Relaxed crystal structures

Ba2CuTa3O10 (P4/mmm), relaxed in r2SCAN:
{"group": "P4/mmm", "cell": {"a": 3.959, "c": 16.204}, "sites": [["Ba", "2g", 0, 0, 0.36], ["Cu", "1c", 0.5, 0.5, 0], ["Ta", "1d", 0.5, 0.5, 0.5], ["Ta", "2h", 0.5, 0.5, 0.219], ["O", "2e", 0, 0.5, 0.5], ["O", "2h", 0.5, 0.5, 0.1097], ["O", "2h", 0.5, 0.5, 0.3782], ["O", "4i", 0, 0.5, 0.2434]]}

Ba2CuTaNb2O10 (P4/mmm), relaxed in r2SCAN:
{"group": "P4/mmm", "cell": {"a": 3.963, "c": 16.208}, "sites": [["Ba", "2g", 0, 0, 0.3599], ["Cu", "1c", 0.5, 0.5, 0], ["Ta", "1d", 0.5, 0.5, 0.5], ["Nb", "2h", 0.5, 0.5, 0.2185], ["O", "2e", 0, 0.5, 0.5], ["O", "2h", 0.5, 0.5, 0.1094], ["O", "2h", 0.5, 0.5, 0.3784], ["O", "4i", 0, 0.5, 0.2429]]}

Ba2CuNb3O10 (P4/mmm), relaxed in r2SCAN:
{"group": "P4/mmm", "cell": {"a": 3.968, "c": 16.167}, "sites": [["Ba", "2g", 0, 0, 0.3605], ["Cu", "1c", 0.5, 0.5, 0], ["Nb", "1d", 0.5, 0.5, 0.5], ["Nb", "2h", 0.5, 0.5, 0.219], ["O", "2e", 0, 0.5, 0.5], ["O", "2h", 0.5, 0.5, 0.1097], ["O", "2h", 0.5, 0.5, 0.3782], ["O", "4i", 0, 0.5, 0.2434]]}

Rb2Ba6CuTa3Nb6O30 (P2/m), relaxed in r2SCAN:
{"group": "P2/m", "cell": {"a": 11.902, "b": 3.973, "c": 15.816, "beta": 98.31}, "sites": [["Cu", "1c", 0, 0, 0.5], ["Rb", "2n", 0.2735, 0.5, 0.4737], ["Ta", "1a", 0, 0, 0], ["Ta", "2m", 0.3336, 0, 0.0005], ["Nb", "2m", 0.0549, 0, 0.2918], ["Nb", "2m", 0.3923, 0, 0.2936], ["Nb", "2m", 0.7249, 0, 0.2936], ["Ba", "2n", 0.1953, 0.5, 0.1461], ["Ba", "2n", 0.5286, 0.5, 0.1461], ["Ba", "2n", 0.8602, 0.5, 0.1444], ["O", "1b", 0, 0.5, 0], ["O", "2n", 0.3332, 0.5, 0.0006], ["O", "1d", 0.5, 0, 0], ["O", "2m", 0.1664, 0, 0.0002], ["O", "2m", 0.0245, 0, 0.1263], ["O", "2m", 0.3573, 0, 0.1261], ["O", "2m", 0.6907, 0, 0.1249], ["O", "2n", 0.051, 0.5, 0.2686], ["O", "2n", 0.3828, 0.5, 0.2678], ["O", "2n", 0.7191, 0.5, 0.2674], ["O", "2m", 0.2152, 0, 0.2699], ["O", "2m", 0.5526, 0, 0.2687], ["O", "2m", 0.8859, 0, 0.265], ["O", "2m", 0.0722, 0, 0.4071], ["O", "2m", 0.4075, 0, 0.4042], ["O", "2m", 0.7518, 0, 0.4047]]}

Ba4Pb2CuTi4TaNb2O22 (P4/mmm), relaxed in r2SCAN:
{"group": "P4/mmm", "cell": {"a": 3.955, "c": 32.514}, "sites": [["Ta", "1a", 0, 0, 0], ["Cu", "1b", 0, 0, 0.5], ["Ti", "2g", 0, 0, 0.1347], ["Ti", "2g", 0, 0, 0.2633], ["Nb", "2g", 0, 0, 0.391], ["Ba", "2h", 0.5, 0.5, 0.0701], ["Ba", "2h", 0.5, 0.5, 0.1973], ["Pb", "2h", 0.5, 0.5, 0.3243], ["O", "2f", 0, 0.5, 0], ["O", "2g", 0, 0, 0.0607], ["O", "2g", 0, 0, 0.1901], ["O", "2g", 0, 0, 0.3185], ["O", "2g", 0, 0, 0.4455], ["O", "4i", 0, 0.5, 0.1286], ["O", "4i", 0, 0.5, 0.2566], ["O", "4i", 0, 0.5, 0.3789]]}

K2Ba6CuTa3Nb6O30 (P2/m), relaxed in r2SCAN:
{"group": "P2/m", "cell": {"a": 11.894, "b": 3.966, "c": 15.693, "beta": 97.76}, "sites": [["Cu", "1c", 0, 0, 0.5], ["K", "2n", 0.2714, 0.5, 0.475], ["Ta", "1a", 0, 0, 0], ["Ta", "2m", 0.334, 0, 0.0003], ["Nb", "2m", 0.0523, 0, 0.292], ["Nb", "2m", 0.3873, 0, 0.2964], ["Nb", "2m", 0.7213, 0, 0.2982], ["Ba", "2n", 0.194, 0.5, 0.1458], ["Ba", "2n", 0.5272, 0.5, 0.1483], ["Ba", "2n", 0.8576, 0.5, 0.146], ["O", "1b", 0, 0.5, 0], ["O", "2n", 0.333, 0.5, 0.0003], ["O", "1d", 0.5, 0, 0], ["O", "2m", 0.1666, 0, 0.0005], ["O", "2m", 0.022, 0, 0.1272], ["O", "2m", 0.3569, 0, 0.1267], ["O", "2m", 0.6887, 0, 0.1261], ["O", "2n", 0.0479, 0.5, 0.2687], ["O", "2n", 0.3795, 0.5, 0.2701], ["O", "2n", 0.716, 0.5, 0.2713], ["O", "2m", 0.2119, 0, 0.2681], ["O", "2m", 0.5493, 0, 0.2732], ["O", "2m", 0.8828, 0, 0.2686], ["O", "2m", 0.0752, 0, 0.408], ["O", "2m", 0.3942, 0, 0.4075], ["O", "2m", 0.7467, 0, 0.4101]]}

RbBa4CuTa2Nb4O20 (Pm), relaxed in r2SCAN:
{"group": "Pm", "cell": {"a": 7.93, "b": 3.97, "c": 15.823, "beta": 97.91}, "sites": [["Cu", "1a", 0.005, 0, 0.5031], ["Rb", "1b", 0.5954, 0.5, 0.5281], ["Ta", "1a", -0.0001, 0, -0.0009], ["Ta", "1a", 0.5001, 0, -0.0002], ["Nb", "1a", 0.0805, 0, 0.2939], ["Nb", "1a", 0.5829, 0, 0.294], ["Nb", "1a", 0.9207, 0, 0.7105], ["Nb", "1a", 0.4156, 0, 0.7075], ["Ba", "1b", 0.2908, 0.5, 0.1467], ["Ba", "1b", 0.79, 0.5, 0.1456], ["Ba", "1b", 0.7087, 0.5, 0.8548], ["Ba", "1b", 0.2119, 0.5, 0.8559], ["O", "1b", -0.0003, 0.5, -0.0021], ["O", "1b", 0.5, 0.5, -0.0006], ["O", "1a", 0.2494, 0, -0.002], ["O", "1a", 0.7503, 0, -0.0008], ["O", "1a", 0.0354, 0, 0.1239], ["O", "1a", 0.5332, 0, 0.1246], ["O", "1a", 0.9639, 0, 0.8717], ["O", "1a", 0.4669, 0, 0.874], ["O", "1b", 0.0732, 0.5, 0.2676], ["O", "1b", 0.5736, 0.5, 0.2673], ["O", "1a", 0.3224, 0, 0.2693], ["O", "1a", 0.8247, 0, 0.2654], ["O", "1b", 0.9268, 0.5, 0.7329], ["O", "1b", 0.4285, 0.5, 0.7329], ["O", "1a", 0.6785, 0, 0.7301], ["O", "1a", 0.1758, 0, 0.7348], ["O", "1a", 0.1003, 0, 0.4069], ["O", "1a", 0.6197, 0, 0.4049], ["O", "1a", 0.8959, 0, 0.5956], ["O", "1a", 0.3872, 0, 0.5968]]}

CsBa4CuTa2Nb4O20 (Pm), relaxed in r2SCAN:
{"group": "Pm", "cell": {"a": 7.931, "b": 3.977, "c": 15.927, "beta": 98.24}, "sites": [["Cu", "1a", 0.0206, 0, 0.5068], ["Cs", "1b", 0.5965, 0.5, 0.5308], ["Ta", "1a", -0.0002, 0, -0.001], ["Ta", "1a", 0.5007, 0, 0.0003], ["Nb", "1a", 0.0839, 0, 0.295], ["Nb", "1a", 0.5856, 0, 0.2904], ["Nb", "1a", 0.9203, 0, 0.7127], ["Nb", "1a", 0.4102, 0, 0.7106], ["Ba", "1b", 0.291, 0.5, 0.1463], ["Ba", "1b", 0.7937, 0.5, 0.145], ["Ba", "1b", 0.7073, 0.5, 0.8551], ["Ba", "1b", 0.2108, 0.5, 0.8583], ["O", "1b", -0.0001, 0.5, -0.0023], ["O", "1b", 0.5002, 0.5, -0.0001], ["O", "1a", 0.2494, 0, -0.0026], ["O", "1a", 0.7507, 0, 0.0001], ["O", "1a", 0.0377, 0, 0.1227], ["O", "1a", 0.5344, 0, 0.1244], ["O", "1a", 0.9599, 0, 0.8722], ["O", "1a", 0.4683, 0, 0.8752], ["O", "1b", 0.0771, 0.5, 0.2685], ["O", "1b", 0.5767, 0.5, 0.2641], ["O", "1a", 0.3248, 0, 0.2684], ["O", "1a", 0.8294, 0, 0.2636], ["O", "1b", 0.9247, 0.5, 0.7346], ["O", "1b", 0.4255, 0.5, 0.7352], ["O", "1a", 0.6746, 0, 0.7274], ["O", "1a", 0.1747, 0, 0.7412], ["O", "1a", 0.1048, 0, 0.4074], ["O", "1a", 0.6254, 0, 0.4002], ["O", "1a", 0.9117, 0, 0.5991], ["O", "1a", 0.3642, 0, 0.6006]]}

Rb3Ba10Cu2Nb15O50 (P2/m), relaxed in r2SCAN:
{"group": "P2/m", "cell": {"a": 19.858, "b": 3.976, "c": 15.794, "beta": 98.37}, "sites": [["Cu", "2m", 0.4033, 0, 0.5028], ["Rb", "1f", 0, 0.5, 0.5], ["Rb", "2n", 0.7594, 0.5, 0.4697], ["Nb", "1a", 0, 0, 0], ["Nb", "2m", 0.1997, 0, -0.0033], ["Nb", "2m", 0.3995, 0, -0.0031], ["Nb", "2m", 0.037, 0, 0.2912], ["Nb", "2m", 0.2355, 0, 0.2936], ["Nb", "2m", 0.4329, 0, 0.2939], ["Nb", "2m", 0.632, 0, 0.2898], ["Nb", "2m", 0.8369, 0, 0.2935], ["Ba", "2n", 0.1183, 0.5, 0.1435], ["Ba", "2n", 0.3164, 0.5, 0.143], ["Ba", "2n", 0.5147, 0.5, 0.1443], ["Ba", "2n", 0.7172, 0.5, 0.1475], ["Ba", "2n", 0.9177, 0.5, 0.1458], ["O", "1b", 0, 0.5, 0], ["O", "2n", 0.2, 0.5, -0.0038], ["O", "2n", 0.3999, 0.5, -0.0044], ["O", "1d", 0.5, 0, 0], ["O", "2m", 0.1, 0, -0.0025], ["O", "2m", 0.2999, 0, -0.0055], ["O", "2m", 0.0159, 0, 0.1254], ["O", "2m", 0.2156, 0, 0.1214], ["O", "2m", 0.4129, 0, 0.1217], ["O", "2m", 0.6135, 0, 0.1312], ["O", "2m", 0.8147, 0, 0.1296], ["O", "2n", 0.0317, 0.5, 0.2656], ["O", "2n", 0.2322, 0.5, 0.2664], ["O", "2n", 0.43, 0.5, 0.2674], ["O", "2n", 0.6289, 0.5, 0.2678], ["O", "2n", 0.8298, 0.5, 0.269], ["O", "2m", 0.1328, 0, 0.2649], ["O", "2m", 0.3316, 0, 0.2646], ["O", "2m", 0.5284, 0, 0.2665], ["O", "2m", 0.7288, 0, 0.2726], ["O", "2m", 0.9316, 0, 0.2677], ["O", "2m", 0.0495, 0, 0.4022], ["O", "2m", 0.2497, 0, 0.4048], ["O", "2m", 0.4431, 0, 0.4076], ["O", "2m", 0.6409, 0, 0.4052], ["O", "2m", 0.8483, 0, 0.405]]}

Rb3Ba10Cu2Nb15O50 (Pm), relaxed in r2SCAN:
{"group": "Pm", "cell": {"a": 19.86, "b": 3.977, "c": 15.77, "beta": 98.2}, "sites": [["Cu", "1a", 0.1977, 0, 0.4962], ["Cu", "1a", 0.8003, 0, 0.5006], ["Rb", "1b", 0.3609, 0.5, 0.472], ["Rb", "1b", 0.6369, 0.5, 0.5277], ["Rb", "1b", 0.9648, 0.5, 0.4726], ["Nb", "1a", 0, 0, 0.0003], ["Nb", "1a", 0.2002, 0, 0.002], ["Nb", "1a", 0.4001, 0, 0.0008], ["Nb", "1a", 0.5996, 0, -0.0009], ["Nb", "1a", 0.7997, 0, -0.001], ["Nb", "1a", 0.0343, 0, 0.292], ["Nb", "1a", 0.2326, 0, 0.2886], ["Nb", "1a", 0.4353, 0, 0.2937], ["Nb", "1a", 0.6346, 0, 0.2936], ["Nb", "1a", 0.8323, 0, 0.2916], ["Nb", "1a", 0.9666, 0, 0.7064], ["Nb", "1a", 0.7678, 0, 0.7097], ["Nb", "1a", 0.5646, 0, 0.7071], ["Nb", "1a", 0.3648, 0, 0.7066], ["Nb", "1a", 0.1668, 0, 0.7057], ["Ba", "1b", 0.1154, 0.5, 0.1439], ["Ba", "1b", 0.3175, 0.5, 0.1455], ["Ba", "1b", 0.5171, 0.5, 0.1456], ["Ba", "1b", 0.7158, 0.5, 0.1433], ["Ba", "1b", 0.9161, 0.5, 0.1448], ["Ba", "1b", 0.8847, 0.5, 0.8557], ["Ba", "1b", 0.683, 0.5, 0.8543], ["Ba", "1b", 0.4826, 0.5, 0.8544], ["Ba", "1b", 0.2832, 0.5, 0.8559], ["Ba", "1b", 0.0837, 0.5, 0.8544], ["O", "1b", -0.0001, 0.5, 0.0005], ["O", "1b", 0.2002, 0.5, 0.0031], ["O", "1b", 0.4, 0.5, 0.001], ["O", "1b", 0.6003, 0.5, -0.0009], ["O", "1b", 0.8, 0.5, -0.001], ["O", "1a", 0.1003, 0, 0.0029], ["O", "1a", 0.3, 0, 0.0024], ["O", "1a", 0.5, 0, -0.0002], ["O", "1a", 0.7002, 0, -0.0011], ["O", "1a", 0.8997, 0, -0.0011], ["O", "1a", 0.0127, 0, 0.1262], ["O", "1a", 0.2147, 0, 0.1299], ["O", "1a", 0.415, 0, 0.1267], ["O", "1a", 0.6144, 0, 0.1246], ["O", "1a", 0.8145, 0, 0.1255], ["O", "1a", 0.9871, 0, 0.875], ["O", "1a", 0.7856, 0, 0.8723], ["O", "1a", 0.5857, 0, 0.8734], ["O", "1a", 0.3852, 0, 0.8756], ["O", "1a", 0.1854, 0, 0.8771], ["O", "1b", 0.0286, 0.5, 0.2668], ["O", "1b", 0.2297, 0.5, 0.2667], ["O", "1b", 0.4298, 0.5, 0.2679], ["O", "1b", 0.6314, 0.5, 0.2671], ["O", "1b", 0.8301, 0.5, 0.2682], ["O", "1b", 0.9701, 0.5, 0.7329], ["O", "1b", 0.7705, 0.5, 0.7324], ["O", "1b", 0.5707, 0.5, 0.7328], ["O", "1b", 0.3687, 0.5, 0.7332], ["O", "1b", 0.1696, 0.5, 0.7322], ["O", "1a", 0.1297, 0, 0.2648], ["O", "1a", 0.3291, 0, 0.2696], ["O", "1a", 0.5316, 0, 0.2687], ["O", "1a", 0.7313, 0, 0.2645], ["O", "1a", 0.9286, 0, 0.27], ["O", "1a", 0.87, 0, 0.735], ["O", "1a", 0.6716, 0, 0.7305], ["O", "1a", 0.4687, 0, 0.732], ["O", "1a", 0.2685, 0, 0.7355], ["O", "1a", 0.0703, 0, 0.7307], ["O", "1a", 0.0463, 0, 0.4033], ["O", "1a", 0.2418, 0, 0.404], ["O", "1a", 0.4437, 0, 0.4045], ["O", "1a", 0.6508, 0, 0.4049], ["O", "1a", 0.843, 0, 0.4071], ["O", "1a", 0.9507, 0, 0.5951], ["O", "1a", 0.7574, 0, 0.594], ["O", "1a", 0.5561, 0, 0.5963], ["O", "1a", 0.3497, 0, 0.5954], ["O", "1a", 0.1589, 0, 0.5923]]}

Rb3Ba10Cu2Nb15O50 (P2/m), relaxed in r2SCAN:
{"group": "P2/m", "cell": {"a": 19.977, "b": 3.987, "c": 15.254, "beta": 98.77}, "sites": [["Cu", "2m", 0.4045, 0, 0.508], ["Rb", "1f", 0, 0.5, 0.5], ["Ba", "2n", 0.7513, 0.5, 0.4574], ["Nb", "1a", 0, 0, 0], ["Nb", "2m", 0.2001, 0, -0.0055], ["Nb", "2m", 0.3986, 0, -0.004], ["Nb", "2m", 0.0402, 0, 0.2958], ["Nb", "2m", 0.237, 0, 0.2993], ["Nb", "2m", 0.4356, 0, 0.2959], ["Nb", "2m", 0.635, 0, 0.2828], ["Nb", "2m", 0.8378, 0, 0.2943], ["Ba", "2n", 0.1192, 0.5, 0.1438], ["Ba", "2n", 0.3155, 0.5, 0.1446], ["Ba", "2n", 0.5142, 0.5, 0.1443], ["Rb", "2n", 0.7183, 0.5, 0.1447], ["Ba", "2n", 0.9185, 0.5, 0.148], ["O", "1b", 0, 0.5, 0], ["O", "2n", 0.1972, 0.5, -0.0024], ["O", "2n", 0.4014, 0.5, -0.0032], ["O", "1d", 0.5, 0, 0], ["O", "2m", 0.0994, 0, -0.001], ["O", "2m", 0.2996, 0, -0.0038], ["O", "2m", 0.0156, 0, 0.1304], ["O", "2m", 0.2156, 0, 0.1259], ["O", "2m", 0.4126, 0, 0.1256], ["O", "2m", 0.6109, 0, 0.1367], ["O", "2m", 0.8209, 0, 0.135], ["O", "2n", 0.0328, 0.5, 0.272], ["O", "2n", 0.2319, 0.5, 0.2757], ["O", "2n", 0.4283, 0.5, 0.2702], ["O", "2n", 0.6286, 0.5, 0.2729], ["O", "2n", 0.8321, 0.5, 0.2783], ["O", "2m", 0.134, 0, 0.2688], ["O", "2m", 0.3297, 0, 0.2721], ["O", "2m", 0.5277, 0, 0.2709], ["O", "2m", 0.7295, 0, 0.2772], ["O", "2m", 0.9329, 0, 0.2797], ["O", "2m", 0.0559, 0, 0.411], ["O", "2m", 0.2477, 0, 0.4177], ["O", "2m", 0.4481, 0, 0.4139], ["O", "2m", 0.6497, 0, 0.408], ["O", "2m", 0.8362, 0, 0.4115]]}

K4Ba10CuNb15O50 (P2/m), relaxed in r2SCAN:
{"group": "P2/m", "cell": {"a": 19.864, "b": 3.97, "c": 15.625, "beta": 97.94}, "sites": [["Cu", "1c", 0, 0, 0.5], ["K", "2n", 0.1555, 0.5, 0.4695], ["K", "2n", 0.3655, 0.5, 0.4745], ["Nb", "1a", 0, 0, 0], ["Nb", "2m", 0.2008, 0, 0.0007], ["Nb", "2m", 0.4004, 0, 0.0003], ["Nb", "2m", 0.031, 0, 0.291], ["Nb", "2m", 0.233, 0, 0.2942], ["Nb", "2m", 0.4337, 0, 0.2965], ["Nb", "2m", 0.6333, 0, 0.2993], ["Nb", "2m", 0.8324, 0, 0.2987], ["Ba", "2n", 0.1163, 0.5, 0.1449], ["Ba", "2n", 0.3167, 0.5, 0.1463], ["Ba", "2n", 0.5168, 0.5, 0.1477], ["Ba", "2n", 0.7159, 0.5, 0.1479], ["Ba", "2n", 0.9142, 0.5, 0.1452], ["O", "1b", 0, 0.5, 0], ["O", "2n", 0.1994, 0.5, 0.0011], ["O", "2n", 0.3997, 0.5, 0.0004], ["O", "1d", 0.5, 0, 0], ["O", "2m", 0.0997, 0, 0.0007], ["O", "2m", 0.2999, 0, 0.0014], ["O", "2m", 0.0134, 0, 0.1281], ["O", "2m", 0.2134, 0, 0.1282], ["O", "2m", 0.4143, 0, 0.1273], ["O", "2m", 0.6143, 0, 0.1263], ["O", "2m", 0.8135, 0, 0.1256], ["O", "2n", 0.0291, 0.5, 0.2685], ["O", "2n", 0.2278, 0.5, 0.2703], ["O", "2n", 0.4284, 0.5, 0.2703], ["O", "2n", 0.6302, 0.5, 0.2719], ["O", "2n", 0.8304, 0.5, 0.2715], ["O", "2m", 0.1277, 0, 0.2699], ["O", "2m", 0.3282, 0, 0.2697], ["O", "2m", 0.5301, 0, 0.2718], ["O", "2m", 0.7306, 0, 0.2718], ["O", "2m", 0.93, 0, 0.2688], ["O", "2m", 0.0452, 0, 0.4081], ["O", "2m", 0.2433, 0, 0.4077], ["O", "2m", 0.4393, 0, 0.4082], ["O", "2m", 0.6451, 0, 0.4114], ["O", "2m", 0.8474, 0, 0.4114]]}

K4Ba10CuNb15O50 (P2/m), relaxed in r2SCAN:
{"group": "P2/m", "cell": {"a": 19.947, "b": 3.982, "c": 15.189, "beta": 98.06}, "sites": [["Cu", "1c", 0, 0, 0.5], ["K", "2n", 0.1471, 0.5, 0.458], ["Ba", "2n", 0.3534, 0.5, 0.4591], ["Nb", "1a", 0, 0, 0], ["Nb", "2m", 0.2032, 0, 0.0043], ["Nb", "2m", 0.4001, 0, 0.0039], ["Nb", "2m", 0.0312, 0, 0.2876], ["Nb", "2m", 0.2352, 0, 0.2874], ["Nb", "2m", 0.4328, 0, 0.2896], ["Nb", "2m", 0.6336, 0, 0.2997], ["Nb", "2m", 0.8331, 0, 0.3014], ["Ba", "2n", 0.1168, 0.5, 0.1443], ["K", "2n", 0.317, 0.5, 0.1443], ["Ba", "2n", 0.5176, 0.5, 0.1452], ["Ba", "2n", 0.7154, 0.5, 0.1468], ["Ba", "2n", 0.9116, 0.5, 0.1444], ["O", "1b", 0, 0.5, 0], ["O", "2n", 0.1986, 0.5, 0.0024], ["O", "2n", 0.4013, 0.5, 0.0005], ["O", "1d", 0.5, 0, 0], ["O", "2m", 0.0994, 0, 0.0014], ["O", "2m", 0.3005, 0, 0.0024], ["O", "2m", 0.013, 0, 0.132], ["O", "2m", 0.2112, 0, 0.134], ["O", "2m", 0.4179, 0, 0.1326], ["O", "2m", 0.6148, 0, 0.1294], ["O", "2m", 0.8125, 0, 0.1263], ["O", "2n", 0.0277, 0.5, 0.268], ["O", "2n", 0.2278, 0.5, 0.2741], ["O", "2n", 0.4289, 0.5, 0.2734], ["O", "2n", 0.6293, 0.5, 0.2768], ["O", "2n", 0.8279, 0.5, 0.2747], ["O", "2m", 0.1276, 0, 0.2726], ["O", "2m", 0.3285, 0, 0.2689], ["O", "2m", 0.53, 0, 0.2741], ["O", "2m", 0.7283, 0, 0.2753], ["O", "2m", 0.9278, 0, 0.2714], ["O", "2m", 0.0462, 0, 0.4083], ["O", "2m", 0.2518, 0, 0.408], ["O", "2m", 0.432, 0, 0.4076], ["O", "2m", 0.6435, 0, 0.4181], ["O", "2m", 0.8466, 0, 0.4174]]}

K4Ba10CuNb15O50 (P2/m), relaxed in r2SCAN:
{"group": "P2/m", "cell": {"a": 20.057, "b": 3.986, "c": 14.802, "beta": 98.34}, "sites": [["Cu", "1c", 0, 0, 0.5], ["Ba", "2n", 0.1477, 0.5, 0.4472], ["Ba", "2n", 0.3558, 0.5, 0.4533], ["Nb", "1a", 0, 0, 0], ["Nb", "2m", 0.2007, 0, 0.0072], ["Nb", "2m", 0.3988, 0, 0.0044], ["Nb", "2m", 0.0336, 0, 0.2807], ["Nb", "2m", 0.2357, 0, 0.2852], ["Nb", "2m", 0.4374, 0, 0.2933], ["Nb", "2m", 0.6367, 0, 0.3012], ["Nb", "2m", 0.835, 0, 0.302], ["K", "2n", 0.1168, 0.5, 0.1432], ["K", "2n", 0.3174, 0.5, 0.1465], ["Ba", "2n", 0.5186, 0.5, 0.1452], ["Ba", "2n", 0.7169, 0.5, 0.1451], ["Ba", "2n", 0.9118, 0.5, 0.1435], ["O", "1b", 0, 0.5, 0], ["O", "2n", 0.2006, 0.5, 0.0026], ["O", "2n", 0.4016, 0.5, 0.0015], ["O", "1d", 0.5, 0, 0], ["O", "2m", 0.0996, 0, 0.0016], ["O", "2m", 0.3006, 0, 0.0032], ["O", "2m", 0.0105, 0, 0.1356], ["O", "2m", 0.2145, 0, 0.1393], ["O", "2m", 0.418, 0, 0.1371], ["O", "2m", 0.6153, 0, 0.1319], ["O", "2m", 0.8129, 0, 0.1291], ["O", "2n", 0.0278, 0.5, 0.2717], ["O", "2n", 0.2281, 0.5, 0.2809], ["O", "2n", 0.4294, 0.5, 0.2785], ["O", "2n", 0.6305, 0.5, 0.2791], ["O", "2n", 0.8278, 0.5, 0.2789], ["O", "2m", 0.1273, 0, 0.2766], ["O", "2m", 0.3296, 0, 0.2807], ["O", "2m", 0.5316, 0, 0.2776], ["O", "2m", 0.7295, 0, 0.2768], ["O", "2m", 0.9264, 0, 0.2749], ["O", "2m", 0.0496, 0, 0.4099], ["O", "2m", 0.2408, 0, 0.4122], ["O", "2m", 0.4371, 0, 0.4145], ["O", "2m", 0.6467, 0, 0.4229], ["O", "2m", 0.8463, 0, 0.4239]]}
